Relaxed structures: amorphous SiO2/HfO2 with an oxide layer of 75% Ge and 25% Tc

Each slab has the added oxide between SiO2 below and HfO2 above. Learned potentials melted, quenched and relaxed it. DFT then relaxed only its middle, for up to 12 steps.

A slab (Ge6Hf24O115Si24Tc2), relaxed in r2SCAN:
171
Lattice="10.5 0 0 0 10.5 0 0 0 30" pbc="T T F"
O 7.008 1.477 5.325
O 7.602 4.289 5.359
O 7.91 9.407 5.411
O 3.692 1.853 5.526
O 3.615 4.779 5.626
O 8.846 6.849 5.584
O 2.352 7.379 5.701
O 5.194 10.15 5.73
O 0.074 8.82 5.934
O 2.514 9.981 6.028
Si 6.789 10.482 5.97
Si 7.038 2.917 6.095
Si 9.007 8.393 6.137
Si 7.943 5.652 6.231
Si 3.836 0.393 6.28
Si 3.943 3.288 6.28
Si 2.973 6.073 6.449
Si 1.629 8.667 6.422
O 6.534 6.389 6.543
O 5.534 3.272 6.636
O 1.665 5.462 7.2
O 8.116 2.613 7.261
O 2.869 3.189 7.51
O 4.109 6.675 7.455
O 8.678 5.124 7.595
O 6.96 10.434 7.591
O 8.649 8.45 7.735
O 0.127 3.354 7.814
O 3.984 0.674 7.885
Si 5.672 6.67 7.874
Si 1.584 4.051 7.978
O 1.655 8.47 8.048
Si 9.042 3.619 8.109
Si 7.398 9.168 8.511
O 6.181 8.06 8.57
O 5.913 5.393 8.842
Si 4.746 0.947 9.324
O 0.302 10.018 9.29
O 6.322 1.418 9.555
O 1.582 4.083 9.633
Si 1.25 8.739 9.589
O 8.662 3.765 9.696
O 7.873 9.662 9.906
O 4.815 9.956 9.933
O 3.978 2.073 10.207
Si 5.263 5.872 10.328
Si 7.447 0.644 10.438
O 8.908 1.361 10.382
O 4.46 7.306 10.446
O 0.344 7.743 10.544
O 1.223 1.552 10.616
O 4.199 4.724 10.591
O 2.531 9.02 10.575
Ge 10.38 0.475 10.651
Si 1.232 3.145 10.933
Si 4.123 8.842 10.866
Si 3.954 3.302 11.288
Si 8.759 3.651 11.325
O 6.464 6.047 11.341
O 10.318 3.349 11.678
O 6.95 0.15 11.852
O 2.477 3.358 11.944
O 8.542 7.659 11.898
Si 10.07 8.222 11.917
O 7.559 2.709 11.991
O 10.131 9.872 11.991
O 8.645 5.061 12.112
Si 7.704 6.334 12.31
O 5.051 3.224 12.443
O 4.696 9.271 12.367
Si 5.962 10.14 12.994
Si 6.334 2.534 13.106
O 0.21 7.765 13.344
O 5.694 1.108 13.642
O 7.068 6.463 13.796
O 6.855 9.269 14.002
O 6.892 3.3 14.374
Ge 7.002 7.806 14.923
Hf 0.354 8.176 15.25
O 2.219 8.41 15.495
O 8.088 0.747 15.562
O 8.611 4.883 15.666
O 8.612 7.753 15.713
O 5.516 7.754 15.804
O 2.787 3.688 15.869
Ge 7.064 4.081 15.891
O 5.346 4.707 16.064
O 0.063 10.057 16.16
O 10.164 2.333 16.359
O 3.327 6.259 16.375
O 4.189 10.289 16.358
Tc 9.414 0.86 16.575
O 0.221 6.701 16.648
Hf 3.841 8.335 16.667
Ge 8.972 6.146 16.833
Tc 3.689 4.658 16.876
O 7.213 3.022 17.233
O 7.352 6.287 17.492
Ge 4.284 0.974 17.568
O 4.423 2.698 17.586
O 9.031 0.545 18.259
O 2.395 4.889 18.304
O 9.687 5.387 18.45
O 2.219 8.321 18.386
O 5.853 0.768 18.485
O 4.685 7.922 18.548
O 4.83 4.93 18.603
O 2.998 0.68 18.694
Hf 0.87 6.59 18.825
O 10.193 8.325 18.822
Hf 6.113 3.045 18.935
O 7.129 8.573 18.979
Hf 6.268 6.577 19.111
Hf 1.06 9.905 19.173
O 0.773 1.34 19.552
Ge 6.377 10.032 19.629
O 7.016 4.67 19.669
O 7.577 2.226 19.922
Hf 3.455 4.802 20.236
Hf 3.55 8.205 20.236
Hf 9.254 1.365 20.32
Hf 8.88 4.909 20.31
O 2.331 6.546 20.302
Hf 8.798 8.385 20.315
Hf 2.713 1.593 20.541
O 4.648 2.917 20.523
O 2.128 3.403 20.644
O 7.734 6.714 20.558
O 7.78 10.243 20.648
O 10.253 6.514 20.692
O 2.309 9.817 20.682
O 5.007 9.793 20.694
O 9.911 3.206 20.825
O 4.869 6.549 20.774
O 10.202 9.945 20.793
O 3.742 1.318 22.423
O 8.992 1.301 22.423
O 3.743 4.812 22.417
O 8.992 4.802 22.417
O 3.742 8.32 22.42
O 8.992 8.305 22.421
O 1.021 1.311 22.619
O 6.272 1.309 22.616
O 1.021 4.809 22.619
O 6.271 4.809 22.613
O 1.019 8.314 22.62
O 6.271 8.312 22.615
Hf 5.156 3.06 22.902
Hf 10.407 3.058 22.904
Hf 5.16 6.561 22.898
Hf 10.409 6.558 22.904
Hf 5.155 10.061 22.905
Hf 10.405 10.061 22.907
Hf 2.492 1.314 24.01
Hf 7.741 1.304 24.007
Hf 2.497 4.812 24.005
Hf 7.744 4.804 24.003
Hf 2.494 8.315 24.007
Hf 7.742 8.305 24.006
O 1.347 3.063 24.435
O 3.79 3.067 24.378
O 6.595 3.057 24.43
O 9.036 3.053 24.375
O 9.041 6.549 24.376
O 1.352 6.563 24.43
O 3.793 6.564 24.371
O 6.599 6.558 24.427
O 9.036 10.05 24.381
O 1.345 10.066 24.436
O 3.788 10.066 24.38
O 6.594 10.057 24.433

A slab (Ge6Hf24O115Si24Tc2), relaxed in r2SCAN:
171
Lattice="10.5 0 0 0 10.5 0 0 0 30" pbc="T T F"
O 0.666 5.363 5.247
O 9.705 2.914 5.328
O 2.442 7.147 5.616
O 4.953 0.424 5.687
O 10.183 0.298 5.755
O 7.594 1.298 5.766
O 0.193 8.203 5.853
O 2.316 9.972 5.853
Si 9.18 1.547 6.105
Si 10.303 4.247 6.062
O 4.221 5.457 6.095
Si 0.956 6.766 6.07
O 5.508 2.968 6.222
O 4.506 8.368 6.315
Si 0.749 9.684 6.319
Si 6.073 1.426 6.369
O 6.653 5.391 6.36
Si 3.874 9.891 6.39
O 9.153 5.271 6.521
Si 3.725 6.947 6.552
Si 5.353 4.503 6.739
O 0.578 3.699 7.383
Si 7.882 5.614 7.365
O 9.308 1.839 7.704
O 0.909 6.389 7.669
O 6.154 0.969 7.935
O 7.91 7.113 8.016
O 0.769 9.697 7.952
O 3.804 10.355 7.954
O 3.369 6.848 8.148
O 5.13 4.514 8.36
Si 10.492 2.656 8.479
O 7.689 4.542 8.586
Si 4.909 0.551 8.904
O 1.204 1.643 8.857
Si 2.011 6.292 8.855
Si 1.014 0.079 9.284
O 5.931 8.182 9.426
Si 6.337 4.555 9.469
Si 7.249 7.263 9.505
O 4.241 1.861 9.611
O 2.14 4.842 9.59
O 9.862 3.386 9.765
O 1.532 7.303 10.029
O 2.262 10.072 10.134
O 6.563 5.96 10.225
O 5.569 10.424 10.228
O 10.266 10.485 10.35
O 6.16 3.386 10.532
O 8.38 7.847 10.505
Si 5.476 8.932 10.795
Si 4.808 2.588 10.955
Si 2.321 4.451 11.178
Si 9.936 3.38 11.376
O 3.647 3.61 11.416
O 4.008 8.667 11.351
Si 1.488 7.099 11.636
Si 2.728 9.62 11.612
O 1.017 3.618 11.72
Si 9.739 0.351 11.819
O 9.359 1.929 11.871
O 2.478 5.858 11.995
Si 8.009 8.276 12.038
O 6.434 8.6 12.042
O 9.048 4.529 12.1
O 0.047 6.63 12.111
O 5.26 1.721 12.237
O 1.721 8.549 12.309
O 8.729 9.708 12.327
O 2.861 0.487 12.441
Si 9.431 5.865 12.964
O 8.283 7.024 13.043
O 0.341 0.308 13.09
Ge 4.146 1.152 13.461
O 3.702 2.555 14.378
O 9.949 5.39 14.419
O 4.593 10.268 14.352
Tc 0.177 1.159 14.673
O 1.181 2.529 14.773
O 9.082 1.677 14.879
O 7.036 0.188 15.515
O 5.449 7.95 15.64
O 4.58 4.8 15.783
O 8.418 8.017 15.798
O 0.629 0.101 15.88
O 6.932 3.205 15.935
Ge 0.091 5.036 15.994
Hf 3.2 3.18 16.145
Hf 5.274 9.888 16.172
O 1.8 4.716 16.293
Ge 7.447 1.599 16.433
Ge 4.709 6.563 16.353
O 3.586 0.933 16.52
O 9.792 3.698 16.737
O 0.127 6.643 16.841
O 3.105 7.049 16.775
Ge 5.972 4.183 17.075
Tc 8.976 7.685 17.324
O 5.908 5.901 17.513
O 8.839 1.496 17.555
O 4.706 3.014 17.601
O 6.394 0.913 17.801
O 1.704 2.217 17.768
O 8.323 6.211 17.845
O 9.945 9.066 17.947
Ge 2.749 0.767 18.023
O 4.58 9.282 17.996
Hf 1.995 6.208 18.149
Hf 10.371 2.738 18.427
O 7.579 8.642 18.465
O 1.931 9.82 18.493
O 6.952 3.686 18.626
O 3.291 4.823 18.742
O 0.482 4.61 18.931
Hf 8.22 0.176 19.071
Hf 5.537 2.105 19.349
O 10.156 0.85 19.509
O 3.838 0.964 19.452
O 0.634 7.25 19.511
O 3.325 7.202 19.563
Hf 3.848 9.131 19.776
Hf 0.442 9.343 19.873
O 7.054 1.19 20.199
Hf 7.324 4.691 20.335
O 5.964 6.254 20.351
Hf 7.219 7.843 20.371
Hf 3.908 5.493 20.461
O 8.591 6.352 20.483
Hf 0.086 5.6 20.625
O 8.922 9.212 20.651
O 5.42 3.773 20.756
O 9.166 3.929 20.776
O 5.591 9.017 20.791
O 2.092 9.301 20.92
O 2.018 5.061 21.053
O 0.28 2.403 22.518
O 3.783 2.4 22.514
O 7.281 2.404 22.513
O 0.288 7.653 22.5
O 3.783 7.652 22.511
O 7.282 7.654 22.504
O 0.288 4.928 22.703
O 3.785 4.928 22.704
O 7.286 4.931 22.701
O 0.286 10.183 22.697
O 3.787 10.179 22.71
O 7.284 10.181 22.704
Hf 2.036 3.812 22.997
Hf 5.535 3.814 22.993
Hf 9.034 3.816 22.998
Hf 2.035 9.065 22.989
Hf 5.536 9.066 22.994
Hf 9.035 9.069 22.983
Hf 0.284 1.148 24.098
Hf 3.786 1.151 24.099
Hf 7.285 1.152 24.097
Hf 0.288 6.405 24.087
Hf 3.787 6.399 24.094
Hf 7.287 6.404 24.089
O 2.031 0.002 24.518
O 5.538 0.003 24.525
O 9.037 0.004 24.515
O 2.035 2.444 24.473
O 5.533 2.445 24.468
O 9.028 2.448 24.475
O 2.038 5.254 24.519
O 5.536 5.252 24.517
O 9.037 5.259 24.517
O 2.03 7.697 24.464
O 5.539 7.694 24.466
O 9.037 7.699 24.454

A slab (Ge6Hf24O115Si24Tc2), relaxed in r2SCAN:
171
Lattice="10.5 0 0 0 10.5 0 0 0 30" pbc="T T F"
O 6.724 8.22 5.132
O 9.567 7.525 5.154
O 1.742 6.793 5.61
O 4.538 7.1 5.653
Si 8.147 7.855 5.922
Si 0.199 6.823 6.132
Si 5.357 8.448 6.071
O 7.968 3.675 6.302
O 10.166 5.298 6.382
Si 3.17 6.574 6.382
O 4.016 9.436 6.413
O 6.979 1.038 6.595
O 5.403 3.307 6.582
O 3.407 5.007 6.633
O 8.493 9.266 6.704
O 7.877 6.436 6.766
Si 6.842 2.643 6.93
Si 8.683 5.002 6.988
O 6.141 8.973 7.428
Si 7.304 10.127 7.415
Si 4.506 4.257 7.549
O 0.11 7.643 7.534
O 3.148 7.397 7.786
Si 3.329 9.028 7.861
O 1.824 9.548 8.111
O 6.963 2.756 8.54
O 5.345 5.358 8.462
O 3.683 3.305 8.56
O 8.854 4.557 8.561
Si 0.592 8.653 8.698
O 7.638 0.006 8.942
O 9.391 1.949 9.188
O 4.172 9.455 9.177
O 10.077 9.801 9.181
Si 8.336 3.193 9.252
Si 9.046 0.414 9.635
Si 5.312 5.809 10.042
Si 3.416 3.542 10.131
O 0.902 7.807 10.053
O 1.88 4.048 10.297
O 4.432 7.133 10.331
O 6.78 6.111 10.628
Si 4.409 8.721 10.591
O 7.843 3.462 10.735
O 4.504 4.581 10.755
O 9.235 6.972 10.968
O 3.544 2.189 11.055
O 8.932 0.44 11.245
O 5.777 9.213 11.299
Si 0.268 7.366 11.579
Si 1.142 4.411 11.7
O 3.296 9.138 11.667
O 10.157 3.796 11.826
Si 7.901 6.492 11.766
O 1.186 5.996 11.898
Si 8.573 3.706 12.133
O 0.853 8.754 12.386
Si 2.769 2.08 12.462
O 1.935 0.72 12.562
Si 8.464 0.792 12.73
O 8.041 5.123 12.683
O 7.301 7.658 12.726
Si 2.168 9.594 12.698
O 1.986 3.465 12.789
Si 6.398 8.983 12.77
O 8.167 2.374 12.979
O 7.203 10.347 13.108
O 9.857 7.091 13.191
O 3.913 2.022 13.719
O 9.644 0.42 13.803
O 5.364 8.686 14
O 2.678 9.417 14.263
Ge 10.261 7.286 14.793
O 9.91 3.192 14.89
O 3.727 4.455 15.097
Ge 4.163 9.177 15.145
Si 9.22 0.121 15.326
Tc 3.933 2.825 15.342
O 1.347 7.03 15.403
O 9.276 8.98 15.517
O 7.77 0.777 15.625
O 9.253 6.396 15.905
O 4.699 0.076 16.029
O 5.427 2.653 16.236
O 2.642 2.305 16.262
O 10.157 1.028 16.38
Tc 9.731 2.87 16.508
O 6.394 6.801 16.479
O 3.84 7.96 16.469
Hf 8.11 7.699 16.794
O 8.158 3.324 16.871
Hf 6.349 0.82 16.969
O 0.36 4.064 17.128
Hf 1.991 7.082 17.26
O 7.082 9.445 17.311
Ge 5.088 6.875 17.568
O 0.551 8.56 17.586
O 3.747 5.771 17.896
O 7.356 1.199 18.748
O 9.859 2.441 18.691
O 8.526 7.764 18.741
O 1.29 5.932 18.8
O 5.146 0.376 18.913
O 5.301 8.204 18.88
O 6.16 5.915 19.006
O 2.539 8.077 18.97
Ge 0.46 9.435 19.097
O 1.895 0.078 19.188
O 2.263 3.382 19.17
O 5.516 3.505 19.162
O 9.366 10.228 19.228
Hf 0.274 4.185 19.291
O 8.825 5.079 19.288
Hf 7.433 9.577 19.292
Ge 3.837 4.091 19.627
Hf 3.746 9.548 19.564
Ge 7.132 4.483 19.652
Hf 9.157 1.554 20.372
Hf 5.745 1.686 20.434
O 0.276 8.154 20.402
Hf 9.02 6.84 20.517
Hf 1.987 6.912 20.533
Hf 1.967 1.685 20.649
O 7.486 2.98 20.588
O 3.754 5.504 20.75
Hf 5.599 7.065 20.66
O 3.92 2.743 20.836
O 7.289 8.147 20.844
O 0.321 2.916 20.891
O 7.273 0.337 21.038
O 0.268 5.646 21.031
O 3.838 8.091 21.038
O 3.74 0.32 21.094
O 0.325 0.425 21.103
O 7.202 5.589 21.116
O 2.037 1.48 22.706
O 5.548 1.482 22.703
O 9.041 1.487 22.703
O 2.045 6.73 22.698
O 5.54 6.732 22.701
O 9.04 6.735 22.698
O 2.042 4.201 22.894
O 5.541 4.203 22.891
O 9.041 4.208 22.898
O 2.039 9.453 22.895
O 5.541 9.454 22.9
O 9.04 9.458 22.894
Hf 0.29 0.073 23.187
Hf 3.79 0.067 23.186
Hf 7.291 0.073 23.188
Hf 0.293 5.319 23.181
Hf 3.791 5.319 23.181
Hf 7.29 5.321 23.181
Hf 2.04 2.734 24.289
Hf 5.542 2.735 24.285
Hf 9.041 2.735 24.29
Hf 2.04 7.98 24.284
Hf 5.54 7.982 24.287
Hf 9.04 7.985 24.283
O 0.288 1.439 24.664
O 3.793 1.438 24.656
O 7.295 1.44 24.663
O 0.292 3.882 24.713
O 3.792 3.88 24.711
O 7.288 3.883 24.71
O 0.293 6.689 24.652
O 3.791 6.686 24.656
O 7.29 6.689 24.655
O 0.289 9.13 24.711
O 3.787 9.129 24.715
O 7.291 9.131 24.713

A slab (Ge6Hf24O115Si24Tc2), relaxed in r2SCAN:
171
Lattice="10.5 0 0 0 10.5 0 0 0 30" pbc="T T F"
O 8.241 4.316 5.243
O 5.349 4.508 5.375
O 0.232 5.026 5.362
O 10.277 2.437 5.764
O 2.716 5.594 5.776
O 0.695 7.567 5.832
Si 9.689 3.949 5.948
O 0.072 10.287 6.011
Si 6.854 4.629 6.058
O 8.18 1.117 6.205
Si 1.188 6.043 6.18
O 2.595 9.152 6.191
Si 3.985 4.705 6.301
O 5.634 1.477 6.424
O 3.477 3.138 6.54
Si 0.996 9.025 6.499
Si 9.772 1.103 6.563
O 6.851 6.189 6.567
O 5.046 8.304 7.004
Si 7.044 1.832 7.119
Si 4.295 1.884 7.237
O 6.988 3.467 7.209
Si 3.743 9.258 7.341
Si 5.669 6.847 7.507
O 3.729 0.395 7.554
O 9.613 4.097 7.576
O 4.532 5.652 7.551
O 0.929 5.877 7.791
O 0.747 9.041 8.11
O 9.845 1.242 8.214
O 7.288 1.22 8.616
O 4.702 2.615 8.621
Si 10.188 5.199 8.614
O 3.22 8.6 8.734
O 8.946 6.193 8.898
O 6.398 7.083 8.932
Si 8.723 1.222 9.363
Si 1.799 9.083 9.382
Si 7.684 6.7 9.821
O 1.927 0.096 9.91
O 0.325 4.73 10.018
Si 4.423 2.764 10.177
O 9.077 10.393 10.189
O 8.741 2.541 10.318
O 2.869 2.412 10.465
O 4.901 4.284 10.466
O 8.178 7.996 10.601
O 1.494 8.194 10.698
O 7.087 5.726 10.985
Si 2.014 1.188 11.079
O 5.267 1.819 11.207
Si 8.691 9.314 11.314
O 0.543 1.631 11.504
Si 5.838 4.942 11.626
Si 0.707 5.009 11.577
Ge 9.621 2.552 11.823
O 2.284 4.707 11.78
O 0.329 6.466 12.137
Si 0.806 8.001 12.17
O 9.992 8.955 12.216
O 7.489 10.008 12.153
O 10.21 4.05 12.435
O 2.643 0.576 12.467
O 6.506 3.734 12.501
O 4.683 5.639 12.583
Si 5.496 2.467 12.694
O 8.634 1.831 13.028
Si 3.407 4.667 12.966
O 4.085 3.164 13.162
Si 7.605 0.622 13.316
O 1.763 8.261 13.476
O 6.158 1.312 13.619
O 0.246 0.27 14.145
Ge 1.936 0.758 14.056
O 2.528 5.064 14.274
O 8.262 10.278 14.527
O 1.898 2.377 14.609
Ge 2.684 8.4 14.987
O 4.191 7.534 15.074
O 2.901 10.189 15.127
Ge 1.581 3.949 15.305
O 10.029 6.975 15.465
O 10.438 4.226 15.611
Tc 9.671 0.122 15.711
O 8.065 5.083 15.868
O 7.48 7.771 15.993
O 9.916 1.725 16.209
O 4.212 2.048 16.305
O 4.95 4.841 16.358
Tc 8.709 6.594 16.412
O 0.371 9.553 16.377
O 2.256 7.796 16.64
O 2.577 4.196 16.722
O 5.527 9.827 16.708
Hf 4.179 6.607 16.846
Si 4.078 3.579 16.909
O 8.462 10.213 16.903
Ge 4.271 0.454 17.085
Hf 9.233 3.586 17.202
O 7.374 2.504 17.278
Hf 7.066 8.957 17.787
O 5.757 7.319 17.906
O 8.974 7.901 17.926
O 0.533 3.248 18.049
O 9.173 5.565 17.978
O 2.91 10.29 18.061
Hf 1.272 8.883 18.299
O 4.293 3.543 18.489
O 5.009 0.931 18.671
Ge 6.618 1.781 18.659
O 3.59 6.738 18.904
O 10.471 10.226 18.875
O 7.502 0.302 19.148
O 8.934 3.232 19.255
O 0.734 7.1 19.265
O 7.308 8.274 19.726
Hf 9.096 6.949 19.821
Hf 0.532 3.257 19.932
O 6.416 2.897 19.982
Hf 5.599 7.049 19.96
O 2.22 1.948 20.069
O 7.304 5.811 20.114
O 2.215 8.953 20.145
Hf 3.377 0.197 20.178
Hf 3.77 3.458 20.349
O 2.039 4.697 20.337
Hf 9.149 10.434 20.275
Hf 2.361 6.762 20.418
Hf 7.872 4.018 20.641
O 9.81 5.103 20.808
O 4.73 8.634 20.794
O 9.997 1.645 20.897
O 4.68 5.302 20.862
O 9.732 8.607 20.881
O 4.532 1.646 20.983
O 3.357 3.441 22.487
O 8.606 3.435 22.488
O 3.356 6.936 22.487
O 8.605 6.939 22.487
O 3.355 10.435 22.486
O 8.605 10.437 22.488
O 0.636 3.436 22.683
O 5.884 3.436 22.685
O 0.634 6.932 22.684
O 5.884 6.938 22.682
O 0.632 10.435 22.683
O 5.885 10.437 22.684
Hf 4.773 1.686 22.968
Hf 10.021 1.686 22.969
Hf 4.771 5.187 22.97
Hf 10.021 5.184 22.97
Hf 4.771 8.687 22.969
Hf 10.02 8.683 22.969
Hf 2.109 3.435 24.073
Hf 7.358 3.436 24.074
Hf 2.108 6.933 24.073
Hf 7.357 6.936 24.072
Hf 2.107 10.434 24.07
Hf 7.359 10.436 24.074
O 3.405 1.687 24.439
O 8.655 1.689 24.445
O 3.404 5.189 24.445
O 8.652 5.187 24.442
O 3.405 8.686 24.444
O 8.656 8.686 24.445
O 0.963 1.686 24.496
O 6.213 1.686 24.499
O 0.961 5.184 24.5
O 6.211 5.188 24.497
O 0.964 8.684 24.494
O 6.214 8.689 24.496

A slab (Ge6Hf24O115Si24Tc2), relaxed in r2SCAN:
171
Lattice="10.5 0 0 0 10.5 0 0 0 30" pbc="T T F"
O 6.974 1.133 5.282
O 1.548 0.157 5.507
O 4.211 0.313 5.463
O 9.504 0.503 5.472
O 8.792 3.213 5.472
Si 8.408 1.641 5.871
O 10.424 8.464 6
Si 5.689 0.572 6.133
O 9.564 5.928 6.12
Si 2.854 0.858 6.179
Si 0.152 10.073 6.166
O 3.076 2.492 6.254
Si 8.686 4.574 6.418
O 7.142 5.053 6.399
O 6.045 9.573 6.627
Si 9.586 7.378 6.897
O 4.683 4.481 7.016
O 8.088 7.968 6.997
O 5.433 1.809 7.17
Si 4.251 2.934 7.315
O 8.391 1.663 7.506
Si 5.97 5.375 7.463
O 5.741 6.997 7.542
Si 6.633 8.383 7.54
O 2.651 0.529 7.789
O 0.504 2.255 7.844
O 0.215 10.229 7.801
O 9.149 4.119 7.911
Si 9.465 2.589 8.308
Si 1.196 0.878 8.423
O 10.138 7.206 8.431
O 3.826 2.789 8.855
O 6.43 4.784 8.899
O 6.766 9.087 8.982
O 9.303 2.248 9.871
Si 10.458 6.863 9.941
O 1.094 1.021 10.056
Si 3.548 3.394 10.323
O 10.229 5.274 10.269
O 1.522 7.156 10.291
O 2.094 4.056 10.387
Si 6.175 4.294 10.43
Si 6.313 9.253 10.504
O 5.606 0.183 10.715
O 6.384 2.7 10.748
O 4.598 4.581 10.661
O 5.324 7.984 10.738
O 9.627 7.845 10.913
Si 10.402 1.747 10.957
Si 0.789 4.499 11.237
O 3.89 2.159 11.329
Si 5.415 1.593 11.483
O 7.047 5.095 11.529
O 7.486 9.093 11.607
O 0.267 3.088 11.812
Si 1.92 6.97 11.857
O 9.801 0.727 12.017
O 3.471 6.652 12.009
Si 4.748 7.586 12.183
Si 8.731 8.229 12.195
O 1.142 5.622 12.372
O 1.592 8.378 12.611
O 8.364 6.832 12.916
O 4.354 8.987 12.907
Si 7.09 5.857 12.958
O 5.701 1.394 13.064
O 5.772 6.792 13.123
Ge 2.744 9.484 13.336
O 9.387 9.124 13.365
Si 9.468 0.238 13.534
O 2.529 0.671 13.46
O 8.05 0.839 14.01
O 7.123 4.934 14.291
Si 6.51 1.014 14.413
O 0.069 0.65 14.612
O 1.804 3.231 14.723
O 2.452 6.122 14.787
O 2.651 9.13 15.057
O 9.335 2.981 15.242
O 6.008 10.174 15.194
Hf 1.831 1.281 15.258
O 6.364 2.259 15.49
Ge 1.897 4.671 15.631
Ge 2.665 7.556 15.786
O 7.07 7.334 15.852
O 3.63 1.851 16.1
Hf 6.894 5.442 16.165
O 0.343 4.871 16.486
O 4.23 7.503 16.54
Hf 5.863 8.696 16.462
Ge 5.065 2.624 16.611
O 1.181 7.493 16.739
Tc 9.571 3.236 16.861
O 5.254 4.403 16.868
O 1.369 10.243 17.045
O 0.591 2.197 17.084
O 8.418 4.669 17.097
O 2.713 4.896 17.221
O 9.224 9.566 17.479
Ge 0.276 8.783 17.567
O 4.402 10.314 17.608
O 8.459 2.133 17.688
O 5.521 2.085 18.245
O 6.705 9.127 18.2
Hf 1.05 5.574 18.387
O 5.976 6.593 18.422
O 10.073 7.03 18.477
Hf 4.269 5.522 18.636
Hf 1.24 0.781 18.744
Hf 8.105 0.096 18.841
O 3.003 1.926 18.771
O 2.721 6.928 18.772
O 10.366 3.993 18.851
Tc 4.422 0.49 19.16
O 9.89 1.053 19.318
O 0.73 9.174 19.32
O 6.118 0.56 19.799
O 2.43 4.52 19.792
O 2.76 10.293 19.831
O 4.999 4.25 19.916
Hf 6.38 7.86 19.938
O 4.708 9.207 19.954
O 7.918 3.97 20.095
Hf 6.335 2.857 20.205
O 8.261 9.247 20.216
Hf 9.552 2.861 20.291
Hf 9.716 7.83 20.28
Hf 2.823 8.18 20.273
Ge 2.802 2.93 20.412
O 8.015 1.542 20.75
O 1.208 2.061 20.673
O 8.015 6.813 20.72
O 4.518 6.928 20.674
O 4.309 1.87 20.771
O 1.048 6.979 20.795
O 2.781 2.882 22.384
O 6.293 2.879 22.387
O 9.789 2.881 22.387
O 2.785 8.129 22.379
O 6.293 8.129 22.381
O 9.788 8.13 22.38
O 2.783 0.352 22.578
O 6.289 0.352 22.576
O 9.786 0.353 22.581
O 2.787 5.601 22.579
O 6.285 5.6 22.575
O 9.784 5.6 22.579
Hf 1.035 1.468 22.87
Hf 4.536 1.466 22.863
Hf 8.037 1.47 22.868
Hf 1.035 6.715 22.861
Hf 4.537 6.716 22.864
Hf 8.036 6.718 22.862
Hf 2.784 4.13 23.971
Hf 6.286 4.132 23.97
Hf 9.785 4.13 23.973
Hf 2.785 9.377 23.965
Hf 6.288 9.381 23.966
Hf 9.786 9.378 23.967
O 1.038 2.834 24.346
O 4.533 2.835 24.334
O 8.041 2.835 24.345
O 1.038 8.081 24.336
O 4.537 8.084 24.334
O 8.039 8.084 24.337
O 1.035 0.023 24.396
O 4.537 0.025 24.388
O 8.035 0.027 24.395
O 1.034 5.277 24.393
O 4.537 5.277 24.396
O 8.032 5.279 24.393
